Relaxed structures: Au3Ti on amorphous HfO2

The learned potential PET-MAD made the oxide and the electrode by melting and quenching. DFT then relaxed the atoms toward forces of 0.1 eV/Å.

A periodic stack of oxide and electrode (Au53Hf42O84Ti18), relaxed in r2SCAN:
197
Lattice="10.5 0 0 0 10.5 0 0 0 27.1002" pbc="T T T"
Hf 6.391 4.108 0.045
Hf 2.687 4.835 0.044
Hf 1.022 1.333 0.288
Hf 8.161 1.304 0.405
O 8.149 5.282 0.629
O 2.094 10.173 0.8
O 0.537 4.823 0.88
O 9.893 10.425 0.913
O 9.724 2.486 0.961
O 2.006 7.799 1.047
O 6.59 2.393 1.194
O 10.144 7.851 1.582
O 4.534 9.619 1.557
O 7.348 10.329 1.568
O 1.762 2.542 1.697
O 2.857 5.507 1.834
O 7.542 7.59 1.764
O 6.021 4.828 2.091
Hf 1.12 6.402 2.281
Hf 8.821 9.129 2.38
Hf 10.224 3.629 2.548
Hf 2.779 9.187 2.513
Hf 7.766 5.775 2.738
O 4.484 1.517 2.835
O 9.784 5.598 2.925
Hf 5.833 10.33 3.012
Hf 5.864 3.071 3.133
O 8.133 3.677 3.185
O 1.929 0.265 3.497
Hf 2.692 2.358 3.468
O 1.773 7.785 3.65
O 9.93 1.958 3.774
O 1.321 4.064 3.773
O 6.831 1.39 3.896
O 7.379 9.271 3.92
O 4.432 9.2 4.066
O 4.124 3.644 4.185
O 9.994 9.296 4.192
O 7.899 6.521 4.626
Hf 0.45 0.597 4.92
Hf 8.232 2.478 4.924
O 6.492 3.607 5.207
O 5.11 6.29 5.162
O 1.762 2.113 5.28
O 0.45 5.991 5.465
Hf 1.026 7.928 5.545
Hf 8.319 9.315 5.736
O 8.925 0.727 5.774
O 9.41 3.901 5.783
Hf 4.719 8.069 5.767
Hf 1.036 4.005 5.88
Hf 4.804 4.535 5.904
Hf 8.97 5.874 6.115
O 2.846 7.793 6.093
O 6.441 9.054 6.435
O 0.995 9.874 6.439
O 2.812 4.581 6.537
O 9.602 7.89 6.487
O 4.827 3.901 7.884
Ti 6.614 8.801 8.338
Ti 1.198 10.263 8.33
Au 0.524 2.399 8.379
Au 7.447 6.243 8.366
Au 3.228 1.614 8.544
Ti 2.767 4.335 8.52
Au 0.051 5.215 8.548
Ti 9.579 7.913 8.544
Au 8.9 0.082 8.559
Au 4.776 6.865 8.578
Au 1.885 7.354 8.613
Au 3.842 9.481 8.672
Au 6.105 0.909 8.817
Au 8.274 3.781 9.285
Ti 5.64 4.444 9.387
Au 1.144 4.002 10.84
Au 3.384 5.92 10.817
Au 7.98 7.7 10.796
Au 1.687 0.928 10.893
Au 9.359 1.782 10.935
Au 3.852 3.145 10.945
Au 0.152 6.914 10.933
Ti 2.261 8.701 10.933
Ti 10.068 9.666 10.892
Ti 4.446 0.465 10.986
Au 5.216 8.361 11.016
Ti 7.394 10.263 11.008
Au 6.594 2.509 11.1
Au 7.674 5.837 12.881
Au 2.066 7.118 13.129
Au 3.346 1.589 13.225
Au 0.647 2.367 13.23
Ti 2.794 4.393 13.16
Au 10.495 5.136 13.169
Au 4.827 6.505 13.248
Au 6.176 0.777 13.329
Au 8.438 3.155 13.322
Ti 9.672 7.831 13.332
Au 7.038 8.603 13.343
Au 1.024 9.845 13.254
Ti 8.903 0.349 13.396
Au 5.504 3.832 13.382
Au 3.916 9.35 13.402
Au 2.449 2.973 15.501
Ti 10.235 3.543 15.505
Ti 2.853 0.21 15.637
Au 0.15 0.732 15.633
Au 7.942 1.494 15.648
Au 5.08 1.895 15.649
Au 7.305 4.399 15.631
Au 1.942 5.755 15.56
Au 9.556 6.206 15.605
Au 6.405 6.994 15.637
Ti 4.501 4.995 15.704
Au 0.957 8.451 15.701
Au 8.711 9.063 15.657
Ti 6.024 9.716 15.704
Au 3.786 8.155 16.01
Au 4.25 0.004 17.917
Au 9.637 2.495 17.859
Au 4.218 3.361 17.899
Au 7.124 0.156 17.974
Au 1.802 1.223 17.986
Au 6.958 2.949 18.021
Au 1.364 4.119 17.96
Au 3.643 6.1 18.022
Au 8.55 6.964 18.052
Au 0.934 7.05 18.114
Au 5.925 8.207 18.163
Ti 6.34 5.526 18.257
Ti 9.889 5.128 19.336
O 6.8 5.395 20.093
O 2.481 2.192 20.738
O 9.269 3.874 20.733
Hf 0.33 8.057 20.743
O 8.86 8.489 20.739
Hf 2 0.308 20.847
Hf 7.204 3.477 20.77
O 0.048 10.284 20.771
O 10.478 6.037 20.856
O 5.147 7.251 20.887
Hf 7.145 7.415 20.868
O 7.475 1.447 20.952
O 2.249 8.66 21.002
O 4.046 10.351 21.143
O 5.226 2.933 21.176
O 6.625 9.478 21.401
Hf 8.568 10.307 21.72
Hf 5.577 0.958 21.785
Hf 4.143 8.459 21.914
Hf 3.3 3.319 22.105
O 2.164 5.04 22.113
Hf 0.06 4.421 22.285
O 7.935 6.54 22.572
O 7.311 3.829 22.783
O 0.226 8.333 22.814
O 1.273 2.884 22.854
O 1.714 0.262 22.976
O 9.308 1.221 23.097
O 4.197 1.769 23.206
O 6.742 0.873 23.409
O 0.151 5.896 23.547
O 2.96 7.586 23.457
O 8.426 9.277 23.509
O 5.087 6.135 23.578
O 5.123 9.074 23.649
Hf 6.832 5.476 24.005
Hf 0.467 1.573 24.056
O 9.586 3.508 24.102
Hf 2.181 5.723 24.095
Hf 9.307 7.491 24.134
Hf 1.661 9.073 24.101
O 3.312 3.984 24.181
Hf 7.865 2.396 24.266
O 7.063 7.579 24.738
Hf 6.803 9.745 24.718
O 6.124 3.542 24.982
Hf 4.312 2.486 25.123
Hf 4.713 7.49 25.072
O 8.648 5.778 25.315
O 0.736 7.68 25.293
O 0.733 10.354 25.505
O 8.067 0.664 25.64
O 1.216 4.846 25.647
O 3.201 9.005 25.56
O 5.389 0.797 25.721
O 0.394 2.449 25.883
O 3.31 6.249 25.866
O 5.992 5.927 26.191
O 9.023 8.344 26.204
O 2.906 1.471 26.259
O 8.095 3.103 26.259
Hf 9.853 4.285 26.255
O 5.764 8.774 26.387
Hf 7.553 7.124 26.801
Hf 4.058 10.248 26.775
O 4.341 3.694 26.949
Hf 0.501 8.758 27.02

A periodic stack of oxide and electrode (Au53Hf42O84Ti18), relaxed in r2SCAN:
197
Lattice="10.5 0 0 0 10.5 0 0 0 27.0209" pbc="T T T"
O 7.004 0.258 0.043
Hf 3.153 1.485 0.049
O 3.909 3.53 0.342
O 6.361 4.256 0.263
O 8.615 2.784 0.425
Hf 6.663 2.237 0.633
O 9.891 4.957 1.071
O 6.933 8.276 1.061
O 9.612 7.914 1.227
Hf 5.527 9.818 1.157
O 1.643 8.022 1.268
O 4.258 8.233 1.253
O 2.217 0.031 1.391
O 4.886 1.361 1.446
Hf 0.005 3.061 1.431
O 3.606 5.926 1.512
Hf 5.682 6.284 1.454
O 2.114 2.474 1.645
Hf 0.256 9.686 1.609
O 7.628 5.69 1.935
Hf 0.533 6.413 2.015
Hf 3.406 4.057 2.222
O 0.001 1.209 2.367
O 7.081 2.193 2.671
O 1.181 4.435 2.713
O 5.364 4.595 2.676
O 8.933 9.792 2.687
Hf 8.08 7.86 2.786
Hf 2.991 8.508 2.918
O 6.246 10.117 2.937
O 6.079 7.25 3.238
Hf 2.162 1.124 3.268
O 9.266 3.252 3.499
O 1.962 6.809 3.518
Hf 8.724 1.091 3.599
Hf 7.222 4.244 3.553
O 9.704 6.767 3.576
O 1.215 9.579 3.642
O 3.735 10.378 3.562
O 3.695 2.596 3.715
Hf 5.415 1.213 3.895
Hf 0.568 3.843 4.625
O 3.964 7.845 4.559
O 1.117 1.989 4.736
O 6.002 3.227 4.805
O 7.913 8.284 4.779
O 7.509 5.687 4.875
O 7.186 0.898 4.969
O 2.462 4.514 5.105
O 9.53 0.238 5.242
Hf 5.945 7.211 5.261
Hf 2.717 6.531 5.5
O 4.728 5.575 5.63
Hf 9.225 6.669 5.704
Hf 0.551 9.439 5.671
O 4.453 1.257 5.805
Hf 4.295 3.57 5.789
O 0.83 7.428 5.774
O 10.018 4.876 5.875
O 5.792 9.176 6.033
Hf 7.764 9.867 6.141
O 2.157 10.078 6.442
Hf 4.093 10.059 6.795
O 9.442 8.75 6.859
O 7.512 7.161 6.993
O 3.625 7.708 7.069
Au 6.326 2.465 7.797
Au 2.489 4.596 8.222
Au 0.566 6.801 8.325
Ti 8.355 7.882 8.451
Ti 3.742 6.843 8.65
Au 5.889 5.155 8.651
Au 7.524 0.065 8.757
Au 4.136 0.364 9.348
Ti 4.353 3.066 9.262
Au 8.602 2.541 9.409
Au 5.727 8.398 9.366
Au 8.799 5.413 9.511
Au 0.548 3.547 10.087
Au 2.389 8.465 10.104
Ti 0.914 6.135 10.716
Ti 6.612 6.379 10.924
Au 6.376 3.76 11.245
Au 2.937 4.333 11.156
Au 7.798 8.893 11.155
Au 7.066 1.063 11.413
Au 0.025 8.801 11.438
Au 9.837 0.986 11.573
Au 2.002 0.345 11.652
Au 4.308 1.889 11.767
Au 4.561 9.539 11.776
Ti 9.09 3.633 11.927
Au 4.062 6.74 11.888
Au 9.059 6.365 12.176
Au 0.823 4.761 13.081
Ti 4.664 4.37 13.2
Au 6.658 7.407 13.373
Au 0.725 2.168 13.716
Ti 6.076 0.133 13.752
Au 7.254 4.598 13.809
Au 0.701 7.441 13.768
Ti 0.576 10.055 13.925
Au 8.235 1.791 13.98
Au 4.327 8.453 14.299
Au 8.505 9.417 14.274
Au 4.181 2.103 14.489
Au 2.916 6.041 14.472
Ti 8.875 6.817 15.015
Au 9.644 4.203 15.205
Ti 1.807 3.704 15.775
Au 1.905 0.911 15.865
Ti 6.538 2.524 15.91
Au 4.549 4.535 15.922
Au 2.155 8.695 15.92
Au 6.592 7.92 16.111
Au 4.837 10.465 16.137
Au 0.859 6.239 16.48
Au 9.286 1.844 16.64
Au 10.128 9.622 16.581
Ti 7.449 10.378 16.648
Au 7.248 5.053 16.696
Au 3.835 2.265 17.384
Au 8.852 7.227 17.693
Ti 9.752 4.439 17.861
Au 4.964 6.547 17.85
Au 1.064 2.286 18.29
Au 2.729 4.827 18.414
Ti 2.812 10.351 18.396
Au 5.399 9.216 18.479
Ti 5.553 4.065 18.61
Au 2.708 7.753 18.636
Au 6.292 1.492 18.69
Au 8.194 9.659 19.078
Ti 8.918 1.888 19.236
Au 0.489 9.391 19.317
O 8.839 3.729 19.438
Au 0.378 6.38 19.379
Ti 3.433 2.591 19.929
O 6.44 4.695 20.096
O 3.156 0.531 20.21
Hf 8.333 5.445 20.602
O 7.697 7.284 20.628
Hf 1.075 1.151 20.876
O 5.39 9.044 20.994
O 9.622 1.422 21.129
O 2.007 3.149 21.24
O 4.413 2.148 21.683
Hf 1.261 5.186 21.676
Hf 5.87 3.656 21.775
Hf 4.382 10.456 21.838
O 3.148 5.708 21.951
Hf 6.931 8.355 22.037
O 9.717 4.821 22.081
O 8.759 9.37 22.235
O 7.251 5.053 22.363
O 7.329 2.542 22.581
O 3.152 8.987 22.625
O 2.06 1.002 22.687
Hf 8.402 0.811 22.779
O 6.419 10.449 22.915
O 1.03 6.924 23.001
Hf 3.027 2.757 23.193
O 5.327 7.306 23.292
Hf 3.26 7.044 23.358
O 4.757 3.922 23.514
O 1.451 4.062 23.503
O 8.097 7.268 23.511
Hf 9.966 8.174 23.501
Hf 8.6 4.073 23.59
O 4.183 0.625 23.899
O 9.568 2.247 23.888
O 0.344 10.066 23.921
Hf 2.429 10.044 24.281
O 8.279 0.282 24.799
Hf 6.606 6.814 24.804
O 7.052 4.741 24.941
Hf 5.981 0.266 25.021
O 3.098 5.641 25.043
O 9.722 4.752 25.206
O 2.738 8.244 25.161
O 3.006 2.899 25.252
Hf 10.24 1.003 25.39
O 9.781 8.184 25.385
O 6.566 8.796 25.385
Hf 1.279 4.407 25.473
Hf 4.895 4.128 25.614
O 5.834 2.237 25.693
O 1.742 0.64 25.795
O 5.097 6.317 26.329
O 7.912 6.783 26.375
O 4.39 10.444 26.375
O 0.566 2.758 26.489
Hf 8.337 8.863 26.575
Hf 3.033 6.996 26.774
Hf 8.306 4.924 26.873
O 1.473 5.76 27.003
O 9.806 10.371 27.002

A periodic stack of oxide and electrode (Au53Hf42O84Ti18), relaxed in r2SCAN:
197
Lattice="10.5 0 0 0 10.5 0 0 0 27.0933" pbc="T T T"
O 5.302 3.912 0.045
Hf 0.82 4.203 0.044
Hf 1.249 0.617 0.171
O 7.148 9.153 0.242
O 0.516 9.254 0.264
O 8.654 0.729 0.355
O 2.895 7.643 0.529
Hf 7.631 4.076 0.554
Hf 4.549 5.91 0.582
O 6.748 5.813 0.699
O 9.194 7.673 0.818
O 5.465 1.387 1.2
Hf 3.719 3.025 1.167
Hf 0.838 7.469 1.182
O 9.57 3.731 1.492
Hf 7.32 7.582 1.575
O 5.224 7.512 1.7
O 2.52 10.408 1.712
O 1.74 3.401 1.817
Hf 4.108 9.193 1.9
O 0.399 0.938 2.058
Hf 9.117 1.763 2.138
O 4.259 4.84 2.246
O 7.303 3.106 2.361
O 0.674 6.012 2.581
O 0.241 8.559 2.919
O 7.804 0.639 3.155
Hf 5.957 1.611 3.196
O 4.115 2.528 3.161
O 7.79 6.024 3.299
O 7.235 8.518 3.293
O 2.894 8.403 3.417
O 4.953 10.239 3.385
Hf 0.856 4.104 3.543
Hf 1.306 10.171 3.467
O 9.539 2.752 3.924
Hf 4.314 4.352 4.212
Hf 10.131 7.088 4.241
Hf 8.113 4.232 4.297
O 2.461 5.09 4.434
O 10.154 0.163 4.551
O 6.188 3.398 4.651
O 9.955 5.114 4.668
O 4.926 6.251 4.663
Hf 6.787 7.15 4.832
O 1.352 2.667 4.901
Hf 8.004 9.961 4.871
O 2.627 0.284 4.974
Hf 2.931 7.143 4.97
O 6.229 0.921 5.191
O 8.726 8.053 5.268
O 1.066 7.482 5.41
Hf 4.572 9.987 5.466
O 6.324 8.911 5.673
Hf 9.922 1.762 5.873
O 7.481 5.548 5.876
O 4.022 3.322 6.056
O 8.465 3.244 6.241
O 3.75 8.375 6.188
Hf 2.509 1.848 6.294
O 8.517 0.498 6.464
Hf 5.755 2.382 6.52
O 4.338 0.93 6.904
O 0.838 1.531 7.213
Ti 8.046 4.685 7.436
Au 2.138 5.074 8.075
Au 10.07 6.033 8.287
Au 8.981 8.663 8.387
Au 6.038 5.691 8.793
Au 7.507 0.453 8.939
Au 6.129 8.508 8.873
Au 6.517 3.01 9.021
Au 3.658 7.176 9.426
Au 1.099 8.45 9.352
Au 3.812 9.937 9.526
Ti 8.074 6.874 10.033
Au 3.812 4.571 10.338
Ti 1.314 5.925 10.463
Au 1.46 0.455 10.649
Au 9.394 1.813 10.57
Au 4.337 1.903 10.586
Au 1.423 3.196 10.643
Au 9.265 4.611 10.759
Ti 9.559 9.692 10.821
Ti 6.837 1.22 11.376
Au 5.656 6.617 11.515
Ti 2.699 8.662 11.57
Au 7.06 8.965 11.604
Au 6.609 4.003 11.657
Au 9.876 7.207 11.972
Au 4.794 10.229 12.553
Au 3.108 6.299 12.723
Au 0.667 4.781 12.845
Ti 0.162 1.858 12.912
Au 2.735 1.665 12.988
Au 0.586 9.513 13.023
Au 8.127 2.422 13.429
Ti 8.493 5.143 13.493
Au 5.326 2.335 13.605
Au 8.478 10.27 13.659
Ti 5.611 8.031 13.932
Au 5.676 5.363 14.064
Au 3.016 8.766 14.263
Au 2.843 4.059 14.42
Au 8.249 7.593 14.382
Au 0.645 7.1 14.661
Au 10.299 3.583 15.11
Au 0.827 0.578 15.247
Ti 4.466 0.371 15.271
Ti 3.045 6.346 15.614
Au 7.572 3.967 15.73
Au 6.838 9.619 15.845
Ti 8.862 1.284 15.951
Ti 4.915 3.742 16.032
Au 2.689 2.196 16.381
Ti 6.717 6.56 16.549
Au 9.404 5.978 16.599
Au 4.542 8.294 16.621
Au 9.441 9.042 16.646
Au 6.378 1.657 16.773
Au 1.743 8.844 16.841
Au 1.569 5.111 17.622
Au 0.196 2.711 17.651
Au 4.406 5.647 17.758
Au 3.563 0.09 17.93
Ti 0.427 0.194 18.351
Au 4.5 2.787 18.449
Au 6.991 4.199 18.5
Ti 0.355 7.319 18.514
Au 8.435 1.566 18.806
Au 6.027 7.758 18.93
Au 6.117 0.052 19.027
Ti 8.534 9.245 19.127
Au 8.421 6.443 19.234
Ti 9.566 4.105 19.606
O 1.204 0.423 20.109
O 1.314 7.353 20.167
O 3.729 5.09 20.379
Hf 1.871 5.344 20.512
O 3.927 1.988 20.571
Hf 0.526 9.155 20.998
O 8.83 9.152 21.022
O 1.369 3.35 21.099
Hf 5.396 5.792 21.078
O 6.128 3.809 21.345
O 9.367 3.953 21.44
O 4.802 7.749 21.363
Hf 2.267 1.541 21.465
Hf 5.693 1.772 21.623
O 7.806 1.59 21.779
Hf 8.774 7.138 21.946
O 6.047 10.285 22.15
O 2.245 9.627 22.234
O 7.104 5.955 22.322
Hf 4.354 9.287 22.416
O 0.095 7.83 22.525
O 1.798 5.388 22.572
Hf 7.687 3.877 22.706
Hf 8.088 10.345 22.716
O 10.186 10.349 22.776
O 3.909 1.023 22.854
Hf 0.399 3.835 23.001
O 4.583 5.818 23.115
O 7.595 8.268 23.122
O 1.569 2.133 23.397
O 9.405 5.549 23.375
O 6.298 2.495 23.465
O 9.241 2.85 23.848
Hf 0.82 9.217 24.033
Hf 6.275 6.847 24.115
O 4.936 8.598 24.189
Hf 2.903 5.553 24.27
O 6.838 4.788 24.511
O 3.716 3.584 24.605
O 2.237 7.511 24.559
Hf 3.127 1.595 24.673
O 7.906 0.134 24.915
O 1.055 4.546 24.889
Hf 5.645 3.328 25.139
O 10.027 8.118 25.095
O 2.451 10.13 25.2
Hf 9.467 6.122 25.294
O 5.039 1.309 25.39
O 10.433 0.165 25.461
Hf 9.12 1.809 25.523
O 7.719 7.047 25.495
O 4.6 6.539 25.672
Hf 3.6 8.439 25.77
O 7.261 2.478 26.312
O 9.086 4.386 26.257
Hf 9.073 9.245 26.499
O 0.256 2.315 26.619
Hf 6.294 0.452 26.721
O 2.818 1.869 26.779
O 0.441 6.161 26.824
O 4.646 9.657 27.018
O 2.851 4.744 27.088

A periodic stack of oxide and electrode (Au53Hf42O84Ti18), relaxed in r2SCAN:
197
Lattice="10.5 0 0 0 10.5 0 0 0 26.9874" pbc="T T T"
Hf 5.704 2.119 0.149
Hf 8.482 4.899 0.085
Hf 8.456 9.742 0.403
Hf 5.748 7.061 0.518
O 9.902 8.228 0.651
O 1.511 0.252 0.88
O 4.736 3.757 0.969
O 1.702 5.339 0.967
O 2.056 8.135 1.039
O 7.204 0.896 1.145
O 2.11 2.797 1.1
O 7.248 5.881 1.443
O 6.799 8.79 1.356
O 10.238 2.404 1.723
O 3.93 9.793 1.666
O 9.654 4.951 1.759
O 4.515 6.978 2.016
Hf 2.811 1.068 2.125
O 9.379 10.271 2.171
O 4.897 1.553 2.258
O 7.187 3.273 2.347
Hf 0.977 4.033 2.393
Hf 5.9 10.223 2.479
Hf 0.064 8.573 2.596
Hf 8.585 1.783 2.737
Hf 3.232 8.191 2.895
Hf 5.125 3.593 2.961
O 3.143 3.971 3.181
O 1.792 9.787 3.242
Hf 8.035 5.314 3.259
O 1.457 7.018 3.27
O 9.146 7.132 3.383
O 7.212 0.55 3.796
O 1.96 1.767 3.79
O 5.948 5.221 3.779
O 4.881 9.352 3.976
O 9.036 3.66 4.063
O 9.58 1.266 4.617
O 1.051 4.4 4.553
O 10.194 9.142 4.554
O 4.818 2.74 4.846
Hf 0.943 0.211 4.927
O 3.167 7.836 4.966
Hf 1.859 6.306 5.109
Hf 2.799 3.244 5.152
O 7.765 5.99 5.276
Hf 9.055 7.562 5.381
Hf 7.821 0.226 5.707
O 3.496 5.145 5.659
Hf 5.631 5.755 5.726
O 7.628 8.822 5.749
Hf 9.676 2.943 5.796
Hf 4.449 9.244 5.942
O 1.109 2.158 6.043
O 2.679 10.357 5.99
O 0.286 6.834 6.108
O 5.829 0.358 6.264
O 7.788 2.295 6.287
O 5.327 7.541 6.462
Hf 5.662 2.443 6.766
O 5.972 4.358 6.971
O 3.54 2.45 7.099
Ti 2.042 1.066 7.461
Au 9.993 10.355 7.617
Au 0.698 6.448 8.388
Au 0.64 3.508 8.616
Au 6.009 8.002 8.716
Au 3.014 7.949 8.825
Au 8.721 2.255 8.859
Au 4.364 10.332 8.914
Au 8.831 5.017 9.027
Au 8.767 7.758 8.978
Ti 3.315 2.389 9.148
Au 2.892 4.987 9.269
Au 7.703 10.233 9.396
Au 6.047 2.081 9.529
Au 0.967 0.944 9.872
Au 0.526 8.714 10.409
Au 4.723 6.401 10.598
Ti 0.613 5.747 10.877
Ti 4.667 3.701 11.097
Au 7.064 5.092 11.128
Ti 2.909 9.843 11.127
Ti 6.729 8.012 11.207
Ti 8.51 1.677 11.409
Au 5.957 0.126 11.61
Au 2.866 1.914 11.767
Au 0.206 3.314 11.83
Au 9.035 6.899 12
Au 2.481 7.314 11.974
Au 8.484 9.659 12.35
Au 0.321 0.653 12.61
Au 2.702 4.641 12.647
Au 6.638 2.883 12.85
Ti 8.802 4.471 13.088
Ti 0.359 8.486 13.101
Au 4.748 8.555 13.062
Ti 5.199 5.793 13.18
Au 4.71 1.115 13.905
Au 0.491 5.899 13.902
Au 2.455 9.964 13.857
Au 7.172 7.496 14.062
Au 8.72 1.486 14.258
Au 1.909 2.444 14.35
Au 4.46 3.826 14.914
Au 3.31 6.709 14.861
Au 7.02 4.856 15.126
Au 9.063 9.283 15.209
Au 6.329 9.865 15.362
Ti 0.514 0.62 15.521
Au 9.739 3.846 15.528
Ti 6.613 2.146 15.61
Ti 9.136 6.555 15.698
Au 1.08 8.274 15.662
Ti 1.962 4.584 15.798
Ti 3.818 9.348 15.979
Ti 5.577 6.947 16.15
Au 3.331 1.552 16.618
Au 7.712 8.497 17.607
Au 0.614 2.581 17.688
Au 2.758 7.255 17.713
Au 1.742 10.074 17.728
Au 8.162 2.914 17.781
Au 0.265 5.509 17.798
Au 9.469 0.324 17.88
Au 5.355 3.131 17.852
Au 7.903 5.737 17.933
Au 6.595 0.606 18.034
Ti 10.27 8.107 18.017
Au 2.776 4.286 18.241
Au 5.149 5.866 18.432
Au 5.081 8.78 18.395
Ti 3.944 0.553 19.035
O 10.473 8.092 19.88
Hf 0.878 9.972 20.366
O 4.335 1.711 20.503
O 2.942 10.02 20.617
O 9.093 3.336 20.796
O 3.286 4.117 20.78
O 0.867 1.485 20.924
O 9.331 10.262 20.922
O 4.477 6.871 21.146
O 6.563 8.359 21.117
O 7.335 1.277 21.306
O 8.382 6.25 21.287
O 6.472 4.426 21.369
Hf 4.514 8.968 21.41
Hf 2.649 2.37 21.629
Hf 9.449 1.665 21.696
O 1.421 6.41 21.71
Hf 10.179 7.264 21.728
Hf 5.875 2.544 21.768
Hf 3.117 5.562 22.044
Hf 6.307 6.484 21.979
Hf 7.677 9.785 22.035
O 0.784 9.04 22.225
Hf 8.468 4.466 22.267
O 5.686 10.178 22.737
O 3.392 8.423 22.922
O 4.264 2.398 22.992
O 1.914 3.89 22.963
O 8.884 8.3 23.02
O 2.202 0.968 23.104
O 4.738 5.45 23.34
O 9.918 5.697 23.329
O 8.581 0.598 23.448
O 9.653 2.97 23.386
O 6.989 3.042 23.514
O 7.329 5.57 23.646
O 6.368 7.833 23.728
Hf 1.996 9.526 23.735
Hf 0.557 4.334 24.389
Hf 8.244 7.179 24.586
Hf 3.324 1.686 24.727
O 3.839 10.174 24.75
Hf 5.798 9.504 24.776
Hf 8.241 1.996 24.855
Hf 5.782 4.789 24.894
O 1.788 5.563 25.433
O 1.638 0.448 25.463
O 6.485 0.894 25.473
O 4.557 3.224 25.488
O 1.7 8.363 25.452
O 1.89 2.981 25.564
O 7.713 8.828 25.681
O 9.796 3.417 25.927
O 7.032 6.109 26
O 9.627 6.202 25.957
O 9.326 0.798 26.304
O 7.158 3.435 26.256
O 4.538 5.739 26.295
O 4.853 8.582 26.368
Hf 0.963 6.978 26.74
Hf 2.956 9.631 26.705
O 3.931 1.109 26.805
Hf 0.61 1.738 26.782
Hf 3.084 4.351 26.772
